Relaxed structures: amorphous SiO2/HfO2 with an oxide layer of 50% B and 50% Te

Each slab has the added oxide between SiO2 below and HfO2 above. Learned potentials melted, quenched and relaxed it. DFT then relaxed only its middle, for up to 12 steps.

A slab (B4Hf24O110Si24Te4), relaxed in r2SCAN:
166
Lattice="10.5 0 0 0 10.5 0 0 0 30" pbc="T T F"
O 2.502 4.258 5.406
O 5.231 5.897 5.628
O 10.445 3.09 5.824
Si 3.899 4.96 6.055
O 7.493 2.953 6.25
O 7.966 6.501 6.285
Si 1.437 3.488 6.419
O 4.702 3.563 6.383
Si 9.06 3.06 6.765
Si 6.396 6.218 6.772
O 0.376 6.528 6.798
O 3.147 6.063 7.028
O 2.119 2.193 7.083
Si 6.14 3.351 7.132
Si 9.309 6.097 7.168
O 9.16 4.525 7.409
O 5.918 7.503 7.628
O 6.425 4.864 7.709
Si 1.668 5.991 7.718
O 9.197 1.808 7.798
O 1.319 4.409 7.779
O 5.834 2.175 8.202
O 3.481 0.656 8.448
O 5.696 10.062 8.366
Si 2.323 1.757 8.635
O 9.209 6.753 8.616
Si 6.169 8.598 8.787
Si 5.029 0.92 8.866
O 7.749 8.847 8.979
O 0.892 1.212 9.157
O 1.892 6.64 9.198
Si 9.854 1.72 9.28
O 2.962 2.799 9.728
O 10.12 3.254 9.738
Si 8.838 7.912 9.659
O 5.652 8.021 10.214
O 9.977 8.959 10.15
O 8.942 1.073 10.441
O 5.094 1.323 10.43
Si 1.451 6.354 10.809
Si 4.026 2.447 10.936
O 8.133 7.138 10.896
O 0.353 5.162 11.173
Si 10.362 3.602 11.287
O 4.736 3.827 11.348
Si 6.642 7.53 11.428
O 2.777 5.954 11.647
O 0.98 7.699 11.618
Si 0.149 9.098 11.633
B 8.635 1.666 11.673
O 1.082 10.431 11.854
O 8.976 2.976 11.97
O 6.014 6.167 12.001
O 3.253 1.631 12.105
O 0.93 2.636 12.081
O 6.892 8.844 12.356
Si 1.726 1.292 12.524
Si 5.424 4.753 12.505
O 8.053 0.835 12.578
O 9.5 9.157 12.808
Si 7.998 9.785 13.082
O 6.505 3.814 13.245
Si 2.876 5.952 13.27
O 4.243 5.145 13.582
O 1.63 5.17 13.928
O 2.853 7.46 13.876
O 1.854 1.061 14.139
O 5.378 7.886 14.504
O 9.56 5.348 14.555
O 6.503 1.376 14.713
O 7.579 9.814 14.664
O 3.373 9.841 14.788
B 2.951 0.636 14.882
Si 3.818 8.286 14.881
Te 5.977 3.155 15.089
Si 0.561 5.064 15.126
O 7.173 6.113 15.233
B 6.684 0.141 15.348
O 3.672 1.555 15.613
Si 8.358 5.1 15.642
O 7.774 3.544 15.664
O 0.577 3.593 15.756
O 0.951 6.298 16.221
Te 5.873 7.187 16.287
O 3.903 7.698 16.394
Te 0.051 7.994 16.486
O 6.006 10.244 16.456
Hf 10.402 1.979 16.749
B 4.287 1.718 16.839
O 9.328 0.307 16.922
O 5.224 5.486 16.937
O 5.382 2.491 16.985
O 1.535 1.104 17.054
O 9.079 5.283 17.066
O 1.552 8.827 17.113
O 3.873 1.074 18.008
O 9.804 8.073 18.244
O 10.236 2.889 18.514
Hf 2.122 10.33 18.455
Hf 5.631 10.285 18.491
O 7.277 0.969 18.564
O 7.247 6.136 18.694
O 7.12 8.895 18.672
O 7.231 3.654 18.761
O 3.776 3.763 18.772
Te 1.954 4.703 18.751
Hf 5.596 4.864 18.833
O 3.843 9.173 18.756
Hf 8.806 10.159 18.769
Hf 8.873 4.914 19.059
O 0.26 0.048 19.241
O 2.889 6.228 19.234
O 0.361 5.717 19.353
O 2.187 1.152 20.127
O 5.396 1.072 20.169
Hf 7.213 2.228 20.179
Hf 3.835 2.296 20.163
O 5.315 6.397 20.156
Hf 7.121 7.522 20.177
Hf 10.488 7.557 20.219
Hf 3.771 7.773 20.189
Hf 0.153 1.906 20.254
O 8.862 1.011 20.443
O 1.829 3.701 20.466
O 8.842 6.355 20.549
O 1.836 8.553 20.541
O 8.935 8.853 20.6
O 8.978 3.548 20.676
O 5.485 3.613 20.673
O 5.484 8.866 20.704
O 0.174 2.446 22.297
O 3.671 2.446 22.298
O 7.173 2.449 22.297
O 0.175 7.697 22.299
O 3.673 7.697 22.3
O 7.176 7.698 22.299
O 0.18 4.974 22.494
O 3.678 4.973 22.494
O 7.179 4.975 22.491
O 0.178 10.222 22.493
O 3.677 10.222 22.494
O 7.178 10.224 22.491
Hf 1.928 3.858 22.783
Hf 5.428 3.859 22.781
Hf 8.928 3.86 22.781
Hf 1.927 9.109 22.785
Hf 5.427 9.11 22.783
Hf 8.927 9.11 22.784
Hf 0.178 1.195 23.881
Hf 3.678 1.195 23.882
Hf 7.179 1.196 23.88
Hf 0.18 6.445 23.884
Hf 3.68 6.443 23.884
Hf 7.18 6.444 23.883
O 1.929 0.047 24.308
O 5.43 0.048 24.306
O 8.928 0.048 24.307
O 1.924 2.488 24.256
O 5.425 2.489 24.253
O 8.925 2.489 24.253
O 1.931 5.296 24.309
O 5.431 5.298 24.307
O 8.929 5.298 24.307
O 1.925 7.738 24.259
O 5.426 7.739 24.255
O 8.928 7.739 24.257

A slab (B4Hf24O110Si24Te4), relaxed in r2SCAN:
166
Lattice="10.5 0 0 0 10.5 0 0 0 29" pbc="T T F"
O 4.016 4.548 5.13
O 1.372 5.433 5.25
O 9.2 5.596 5.202
O 5.059 8.904 5.211
O 6.581 5.103 5.336
O 3.246 7.139 5.31
O 7.426 7.683 5.375
O 7.062 10.428 5.448
O 5.934 2.507 5.494
O 8.515 2.015 5.597
O 2.529 9.743 5.588
Si 2.9 5.617 5.718
O 0.161 3.307 5.77
Si 5.436 4.038 5.802
Si 7.759 6.128 5.785
O 0.315 0.647 5.9
Si 0.003 4.905 5.923
Si 3.629 8.592 5.882
Si 6.535 8.962 5.877
Si 7.073 1.446 6.028
Si 9.963 1.967 6.3
Si 1.467 10.311 6.673
O 2.956 5.472 7.343
O 5.168 4.098 7.417
O 7.894 6.068 7.396
O 0.84 8.974 7.392
O 10.377 5.223 7.522
O 3.792 8.636 7.518
O 6.391 8.9 7.516
O 7.075 1.338 7.646
O 2.117 0.875 7.747
O 9.82 1.981 7.92
O 5.305 6.587 7.876
Si 4.356 5.309 8.141
O 4.625 1.343 8.226
Si 5.158 8.145 8.259
Si 9.157 5.873 8.375
Si 0.113 8.611 8.821
Si 3.186 1.22 8.9
Si 6.072 1.416 8.902
O 9.891 7.175 8.918
Si 9.623 2.902 9.276
O 8.969 4.446 9.281
O 9.402 9.582 9.36
O 4.082 5.224 9.708
O 3.175 2.551 9.847
O 4.845 8.223 9.846
O 6.077 0.146 9.936
O 1.258 8.672 9.935
O 3.112 10.471 9.901
O 6.274 2.664 9.98
O 0.512 2.821 10.123
O 8.655 1.962 10.2
O 7.785 7.402 10.513
Si 1.995 9.772 10.838
O 6.438 5.561 10.935
Si 7.423 2.391 11.149
Si 4.851 5.383 11.117
Te 8.599 9.098 11.097
O 1.024 0.461 11.402
Si 3.603 2.667 11.431
Si 4.375 8.278 11.41
Si 5.669 0.335 11.528
B 7.256 6.542 11.47
Si 0.825 2.096 11.555
O 4.426 1.326 11.841
O 2.924 8.887 11.827
O 4.439 4.002 11.875
O 4.375 6.731 11.92
O 6.975 1.119 12.091
O 9.929 8.435 12.102
O 5.447 9.33 12.095
O 2.188 2.686 12.193
O 7.805 3.535 12.194
O 10.159 2.471 12.589
O 7.407 6.721 12.8
O 9.567 5.125 13.125
Si 9.107 3.541 13.2
Te 8.865 6.534 14.23
O 3.639 3.227 14.6
O 8.814 3.116 14.689
Te 4.886 4.614 14.953
O 6.295 3.341 15.168
O 7.443 5.828 15.328
B 2.76 2.922 15.642
O 5.567 1.068 15.689
O 9.933 5.602 15.696
O 4.896 7.107 15.73
O 1.65 3.672 15.835
B 6.357 2.108 15.888
O 2.562 6.661 15.901
B 3.578 7.605 15.856
O 3.484 8.972 15.936
O 0.576 0.85 16.43
Hf 8.461 4.11 16.386
Te 10.242 9.704 16.382
O 2.998 1.887 16.524
O 4.511 4.554 16.781
Hf 4.204 0.102 16.896
O 7.323 2.204 16.884
Hf 1.111 5.572 16.867
Hf 6.381 7.351 17.069
O 8.314 7.675 17.215
O 0.78 8.453 17.271
O 10.042 3.558 17.394
O 5.805 9.172 17.641
Hf 1.121 2.409 17.659
O 7.156 4.544 17.907
O 9.327 9.956 18.026
O 2.119 4.196 18.268
O 2.802 10.305 18.267
O 0.106 6.201 18.396
O 5.254 1.053 18.591
Hf 3.828 5.165 18.575
O 5.562 6.493 18.656
O 2.87 6.905 18.683
Hf 6.566 2.632 18.797
Hf 9.528 7.736 18.854
O 0.398 1.61 19.33
Hf 2.537 8.748 19.342
Hf 6.163 9.98 19.55
O 7.632 1.104 19.609
O 4.984 3.885 19.652
Hf 9.482 0.368 19.816
Hf 6.876 5.416 19.803
O 8.309 6.599 19.891
O 0.596 8.899 20.021
O 7.728 3.612 20.145
O 4.453 8.971 20.118
O 7.984 9.117 20.05
O 2.655 4.947 21.728
O 6.157 4.948 21.728
O 9.655 4.947 21.727
O 2.654 10.2 21.74
O 6.157 10.198 21.738
O 9.653 10.199 21.743
O 2.655 2.418 21.927
O 6.153 2.42 21.928
O 9.654 2.42 21.929
O 2.655 7.673 21.932
O 6.154 7.672 21.931
O 9.655 7.672 21.933
Hf 0.905 3.533 22.209
Hf 4.404 3.533 22.212
Hf 7.903 3.534 22.21
Hf 0.905 8.787 22.225
Hf 4.405 8.785 22.222
Hf 7.905 8.786 22.223
Hf 2.654 0.95 23.322
Hf 6.154 0.948 23.321
Hf 9.653 0.952 23.323
Hf 2.654 6.195 23.314
Hf 6.154 6.195 23.314
Hf 9.654 6.194 23.314
O 0.905 2.095 23.739
O 4.403 2.093 23.742
O 7.902 2.095 23.74
O 0.904 4.899 23.684
O 4.406 4.899 23.685
O 7.907 4.9 23.684
O 0.905 7.339 23.743
O 4.403 7.339 23.744
O 7.902 7.34 23.743
O 0.905 10.153 23.699
O 4.409 10.151 23.696
O 7.902 10.153 23.699

A slab (B4Hf24O110Si24Te4), relaxed in r2SCAN:
166
Lattice="10.5 0 0 0 10.5 0 0 0 30" pbc="T T F"
O 6.726 3.791 5.438
O 4.233 2.712 5.508
O 1.91 1.123 5.897
O 9.252 4.657 5.934
Si 5.255 3.833 6.123
O 4.84 5.424 6.102
O 0.233 6.815 6.251
O 0.331 9.541 6.273
Si 3.357 1.663 6.424
Si 7.985 3.82 6.466
O 4.16 0.255 6.652
O 8.543 8.26 6.727
O 8.288 2.269 6.785
Si 10.364 5.351 6.89
Si 10.164 8.204 6.886
Si 1.011 0.326 6.999
O 1.026 4.237 7.032
O 6.202 9.382 7.126
O 4.175 7.852 7.258
Si 4.406 6.244 7.468
Si 4.647 9.438 7.505
O 10.489 1.35 7.704
O 2.946 2.609 7.705
O 5.408 3.419 7.72
Si 7.622 9.087 7.78
O 7.623 4.59 7.856
O 3.037 5.492 7.858
Si 8.918 1.454 8.023
Si 2.288 4.052 8.034
O 8.337 10.475 8.116
O 1.908 10.267 8.223
O 9.9 5.67 8.422
O 10.433 8.205 8.5
Si 6.268 4.406 8.709
O 5.475 5.844 8.676
O 4.267 9.809 9.046
O 7.386 8.302 9.165
O 8.599 2.178 9.42
Si 10.288 6.881 9.428
Si 2.763 10.12 9.56
O 2.198 3.89 9.694
O 6.496 3.639 10.078
O 1.176 6.704 10.218
O 9.158 7.091 10.544
Si 7.641 7.635 10.58
Si 7.814 2.876 10.676
O 6.693 6.333 10.887
O 2.296 10.323 10.958
O 4.207 4.964 11.137
Si 2.762 4.051 11.229
O 8.66 4.043 11.44
Te 4.773 6.703 11.56
O 7.269 8.822 11.6
O 7.38 1.758 11.739
Si 1.516 6.607 11.811
O 3.17 2.7 12
O 2.974 7.306 12.046
O 1.718 4.997 12.061
O 0.51 7.52 12.64
Si 8.526 4.76 12.891
O 9.188 6.201 12.99
B 9.744 7.4 13.06
Si 7.383 8.855 13.238
Si 6.865 1.432 13.259
O 6.982 5.002 13.329
O 5.414 2.105 13.413
O 8.981 8.476 13.386
Si 3.776 2.312 13.546
O 6.825 10.337 13.512
O 6.386 7.613 13.605
O 9.268 3.866 13.952
O 4.753 5.835 14.063
O 3.19 1.092 14.35
O 7.998 1.937 14.31
O 3.428 3.697 14.289
Si 6.341 6.128 14.311
B 9.062 2.713 14.601
Si 3.69 5.055 15.107
O 2.439 6.128 15.101
O 0.247 7.678 15.35
O 10.02 2.389 15.496
O 2.603 9.139 15.466
O 7.566 8.871 15.616
O 6.87 6.143 15.792
Te 9.306 9.584 15.915
Te 3.506 0.094 16.27
B 0.101 3.366 16.318
Te 1.784 7.508 16.31
O 1.49 3.42 16.411
O 4.321 4.855 16.539
O 2.071 1.181 16.905
O 9.803 4.184 17.006
O 9.094 0.449 17.127
B 2.213 2.562 17.17
Hf 7.337 7.42 17.279
O 9.212 8.318 17.325
O 3.423 9.369 18.043
O 3.079 2.927 18.127
O 6.354 8.847 18.388
O 5.863 3.122 18.542
O 5.851 6.311 18.524
Hf 4.476 4.495 18.559
O 3.271 6.347 18.623
O 8.458 6.345 18.57
O 0.671 9.575 18.741
O 0.613 2.673 18.798
Hf 9.984 0.909 18.906
O 0.476 6.228 18.863
Hf 9.85 4.461 19.03
Hf 4.49 7.877 19.028
O 8.523 2.134 19.298
Hf 9.781 8.037 19.33
O 8.866 9.947 19.701
O 3.089 0.946 20.197
Hf 2.068 2.623 20.241
Hf 6.894 2.741 20.159
O 3.118 4.383 20.22
O 8.292 4.475 20.298
Hf 7.101 6.098 20.269
Hf 1.972 6.159 20.256
Hf 7.05 9.571 20.266
Hf 2.019 9.805 20.271
O 3.097 8.065 20.461
O 8.244 7.814 20.601
O 0.536 0.905 20.712
O 6.18 0.866 20.662
O 0.599 4.461 20.71
O 5.745 4.541 20.71
O 5.695 7.899 20.714
O 0.627 7.899 20.79
O 1.732 2.681 22.376
O 6.981 2.683 22.375
O 1.729 6.171 22.378
O 6.98 6.173 22.378
O 1.728 9.672 22.374
O 6.977 9.677 22.372
O 4.454 2.674 22.576
O 9.702 2.675 22.57
O 4.452 6.171 22.577
O 9.702 6.174 22.573
O 4.449 9.669 22.57
O 9.701 9.675 22.564
Hf 0.315 0.925 22.856
Hf 5.563 0.921 22.858
Hf 0.318 4.424 22.86
Hf 5.568 4.423 22.864
Hf 0.314 7.924 22.857
Hf 5.563 7.921 22.86
Hf 2.979 2.671 23.963
Hf 8.23 2.673 23.96
Hf 2.978 6.169 23.965
Hf 8.229 6.174 23.963
Hf 2.977 9.668 23.961
Hf 8.229 9.674 23.956
O 1.681 0.925 24.33
O 6.932 0.927 24.329
O 1.685 4.424 24.338
O 6.936 4.427 24.339
O 1.681 7.921 24.333
O 6.933 7.928 24.331
O 4.122 0.916 24.383
O 9.374 0.921 24.381
O 4.127 4.419 24.39
O 9.377 4.422 24.383
O 4.122 7.921 24.388
O 9.374 7.927 24.382

A slab (B4Hf24O110Si24Te4), relaxed in r2SCAN:
166
Lattice="10.5 0 0 0 10.5 0 0 0 30" pbc="T T F"
O 2.177 1.953 5.241
O 4.917 3.121 5.503
O 10.025 1.533 5.659
O 7.594 2.522 5.755
O 1.139 9.95 5.761
O 7.888 10.375 5.888
Si 1.027 1.058 6.019
Si 3.613 2.255 6.014
O 4.228 0.771 6.188
Si 8.544 1.323 6.304
Si 6.32 3.353 6.34
O 6.665 4.953 6.348
O 7.317 7.693 6.285
O 0.892 7.412 6.5
O 9.104 5.886 6.621
O 3.289 8.769 6.639
O 0.946 4.78 6.842
Si 1.653 8.799 6.808
Si 7.544 6.204 6.928
Si 7.343 9.203 6.888
Si 0.102 6.146 7.15
Si 4.272 9.977 7.158
O 3.107 3.1 7.314
O 5.803 9.532 7.28
O 1.308 1.248 7.625
O 6.145 2.661 7.819
Si 2.081 4.221 7.849
O 8.712 1.345 7.949
O 3.034 5.487 8.205
O 8.376 9.32 8.168
O 1.35 9.315 8.35
O 3.615 0.023 8.543
O 7.179 6.339 8.507
Si 2.012 0.276 8.736
O 10.498 6.438 8.729
Si 8.544 0.18 9.072
O 1.516 3.807 9.346
O 5.265 4.484 9.272
Si 5.917 3.027 9.376
Si 4.05 5.508 9.436
O 4.718 6.96 9.388
Si 6.297 6.981 9.73
O 7.278 0.428 10.018
O 9.792 0.03 10.107
O 1.648 0.991 10.108
O 7.343 3.084 10.084
O 6.474 8.532 10.079
O 4.966 2.074 10.272
O 9.011 4.955 10.331
Si 10.069 6.156 10.254
O 9.84 2.513 10.747
Si 0.204 1.149 10.848
Si 1.843 4.43 10.839
O 3.314 5.1 10.81
Si 8.6 3.537 10.945
O 9.42 7.49 10.869
Si 6.774 9.78 11.04
O 0.826 5.657 11.149
O 6.496 6.151 11.143
Si 4.951 1.486 11.796
O 5.552 10.463 11.825
O 1.762 3.376 12.051
O 7.903 9.246 12.062
O 3.437 1.36 12.284
Si 8.979 8.052 12.33
O 0.725 1.015 12.385
O 8.188 3.615 12.512
Si 2.035 1.945 12.817
O 5.827 2.445 12.769
Te 6.27 6.712 12.982
O 8.239 6.831 13.147
O 10.354 8.484 13.055
O 3.974 7.07 13.172
Si 6.883 3.445 13.491
O 6.138 4.947 13.578
O 2.131 9.118 14.168
O 2.098 2.072 14.389
Te 2.892 7.458 14.624
O 8.578 9.497 14.63
Te 0.107 9.637 14.591
Te 0.009 4.811 14.774
O 7.286 3.031 14.968
O 10.029 2.98 14.973
O 6.408 8.774 15.144
O 1.659 4.543 15.609
B 7.702 9.098 15.578
B 5.216 9.131 15.733
O 4.22 8.154 15.798
O 0.145 8.308 15.907
Hf 1.537 2.504 16.242
O 9.546 5.387 16.262
O 5.01 10.347 16.267
O 1.459 0.506 16.594
Hf 8.518 2.704 16.569
O 8.001 8.931 16.895
O 8.806 0.884 17.089
O 10.475 3.101 17.425
O 3.179 2.435 17.503
O 6.435 1.912 17.734
B 1.71 10.343 17.735
Hf 9.788 8.222 17.78
Hf 4.641 0.876 17.92
O 8.16 3.949 18.153
O 0.739 6.741 18.195
Hf 10.07 4.943 18.326
O 0.688 9.678 18.411
O 2.884 10.299 18.442
O 8.741 6.647 18.543
Hf 7.679 0.164 18.558
O 4.808 4.419 18.962
O 5.656 9.906 19.017
O 1.459 4.5 19.14
O 4.869 6.84 19.229
O 8.682 9.156 19.331
Hf 2.904 3.17 19.392
Hf 6.653 3.403 19.375
B 4.441 5.613 19.532
O 8.076 1.678 19.836
O 4.785 1.964 19.769
O 1.67 1.613 19.938
Hf 1.472 6.593 20.098
Hf 1.487 9.803 20.34
O 3.344 5.423 20.438
Hf 8.537 7.287 20.424
O 2.786 8.229 20.356
Hf 5.005 8.455 20.356
O 7.074 5.126 20.451
O 10.103 5.53 20.48
O 0.15 8.121 20.491
O 6.771 8.051 20.883
O 6.643 2.94 21.459
O 10.141 2.899 21.504
O 3.171 2.958 21.485
O 3.153 0.201 21.582
O 10.491 0.267 21.588
O 6.589 0.473 21.726
Hf 4.958 1.869 21.878
Hf 8.392 1.931 21.863
Hf 1.355 1.991 21.936
O 1.442 6.374 22.267
O 4.944 6.373 22.262
O 8.456 6.37 22.266
Hf 3.213 4.839 22.464
Hf 6.718 4.837 22.464
Hf 10.213 4.836 22.466
O 1.447 8.944 22.944
O 4.952 8.946 22.932
O 8.447 8.94 22.947
O 8.462 3.847 22.971
O 1.462 3.851 22.963
O 4.963 3.853 22.961
Hf 3.194 10.045 23.481
Hf 6.695 10.045 23.492
Hf 10.192 10.043 23.491
O 1.452 0.881 23.646
O 4.951 0.881 23.648
O 8.453 0.877 23.664
Hf 1.449 7.276 24.073
Hf 4.95 7.281 24.067
Hf 8.453 7.273 24.074
O 3.203 6.026 24.205
O 6.703 6.028 24.202
O 10.204 6.022 24.211
O 3.205 8.467 24.784
O 6.692 8.466 24.793
O 10.199 8.463 24.793

A slab (B4Hf24O110Si24Te4), relaxed in r2SCAN:
166
Lattice="10.5 0 0 0 10.5 0 0 0 29" pbc="T T F"
O 7.251 0.693 5.088
O 0.292 7.362 5.119
O 4.544 0.043 5.172
O 1.915 9.595 5.244
O 9.718 9.804 5.204
O 3.735 7.748 5.313
O 0.119 4.393 5.537
O 5.562 2.706 5.562
Si 5.759 1.071 5.725
Si 0.486 8.895 5.688
Si 3.477 9.357 5.694
Si 8.717 0.44 5.82
O 9.642 1.796 5.818
O 4.323 5.068 5.818
Si 0.344 5.976 6.015
Si 3.5 6.407 6.275
Si 5.507 4.121 6.434
Si 10.071 3.192 6.531
O 1.92 6.02 6.493
O 6.832 5.11 6.565
O 9.479 6.137 6.945
O 5.866 0.78 7.321
O 8.721 3.647 7.296
O 0.529 8.757 7.323
O 3.595 9.379 7.322
O 8.28 10.356 7.291
Si 8.234 5.179 7.432
O 0.654 3.058 7.747
O 4.152 6.838 7.702
O 6.113 8.684 7.708
O 5.189 3.599 7.942
Si 6.819 10.139 7.975
Si 4.563 8.34 8.126
O 0.574 0.648 8.319
Si 0.458 9.596 8.695
O 7.933 5.717 8.926
Si 0.647 2.061 9.017
Si 4.803 4.135 9.411
O 9.539 9.419 9.455
O 6.893 10.475 9.544
O 3.196 4.304 9.61
O 4.404 8.59 9.695
O 1.555 8.898 9.698
O 1.987 2.077 9.916
O 5.346 5.582 9.9
O 9.929 2.36 10.052
O 5.32 3.04 10.521
Si 8.357 5.973 10.466
Si 2.376 3.441 10.695
O 9.46 7.138 10.682
Si 9.379 8.748 10.912
O 8.941 4.597 11.009
O 1.003 4.189 11.101
Si 6.947 10.346 11.146
Si 10.033 3.471 11.228
Si 1.593 8.627 11.317
Si 4.419 8.791 11.292
Si 5.592 6.043 11.448
O 7.158 6.401 11.45
O 7.988 9.173 11.559
O 5.493 9.906 11.706
O 0.158 9.196 11.816
O 2.971 9.295 11.825
O 7.38 1.197 11.877
O 1.702 7.06 11.855
O 4.769 7.343 11.92
O 3.222 3.132 12.036
Si 4.847 3.281 12.076
O 5.201 4.823 12.437
O 9.938 2.931 12.733
O 5.416 2.248 13.163
Si 7.018 1.895 13.315
O 7.695 3.379 13.307
Te 0.943 6.3 13.451
B 9.001 3.289 13.695
O 2.61 5.699 14.195
O 0.657 7.982 14.279
O 7.548 1.055 14.54
O 1.108 2.908 14.966
O 9.336 3.434 14.986
Te 3.032 2.789 15.216
O 9.481 9.153 15.442
B 10.335 2.592 15.499
B 10.223 8.011 15.476
B 2.97 5.719 15.637
Te 5.197 8.564 16.116
Hf 8.401 0.07 16.161
O 3.185 4.442 16.192
O 9.992 1.571 16.301
O 3.129 6.843 16.311
O 10.213 7.008 16.329
O 6.307 7.126 16.428
O 6.551 9.841 16.438
O 3.229 1.521 16.493
O 4.462 8.565 17.852
O 8.73 0.205 18.102
O 1.305 2.963 18.214
O 4.811 3.065 18.22
O 8.385 8.121 18.234
O 8.366 5.599 18.28
O 1.344 5.689 18.292
O 1.314 8.204 18.252
O 1.362 0.457 18.39
O 8.429 2.837 18.373
O 4.841 5.936 18.424
O 4.771 0.597 18.5
Hf 6.773 6.837 18.494
Hf 2.969 6.963 18.494
Hf 10.122 6.982 18.488
Hf 2.984 1.754 18.649
Hf 10.164 1.754 18.645
Te 6.368 1.857 18.571
Hf 1.33 4.34 19.796
Hf 8.409 4.279 19.813
Hf 4.783 4.458 19.799
O 6.47 8.434 19.796
Hf 1.332 9.544 19.8
Hf 8.381 9.514 19.752
Hf 4.783 9.586 19.82
O 6.513 3.147 20.017
O 3.149 8.409 19.986
O 10.085 8.409 20.044
O 6.702 0.5 20.134
O 3.08 3.218 20.056
O 10.157 3.164 20.148
O 3.048 5.732 20.24
O 6.641 5.654 20.245
O 10.082 5.703 20.213
O 10.044 0.448 20.264
O 3.053 0.451 20.301
O 1.34 4.566 21.923
O 4.839 4.564 21.921
O 8.336 4.566 21.924
O 1.341 9.817 21.921
O 4.838 9.813 21.922
O 8.337 9.816 21.919
O 1.34 1.843 22.116
O 4.838 1.84 22.117
O 8.338 1.842 22.116
O 1.338 7.091 22.115
O 4.838 7.088 22.116
O 8.338 7.091 22.116
Hf 3.088 0.726 22.407
Hf 6.588 0.726 22.407
Hf 10.088 0.728 22.403
Hf 3.087 5.975 22.405
Hf 6.587 5.975 22.407
Hf 10.087 5.977 22.407
Hf 1.34 3.311 23.507
Hf 4.839 3.31 23.505
Hf 8.339 3.311 23.507
Hf 1.339 8.561 23.503
Hf 4.839 8.559 23.506
Hf 8.339 8.562 23.503
O 3.088 2.161 23.934
O 6.589 2.161 23.933
O 10.088 2.163 23.931
O 3.089 4.602 23.878
O 6.586 4.602 23.879
O 10.088 4.605 23.88
O 3.087 7.411 23.93
O 6.588 7.411 23.932
O 10.088 7.414 23.931
O 3.088 9.852 23.879
O 6.589 9.852 23.878
O 10.088 9.854 23.873
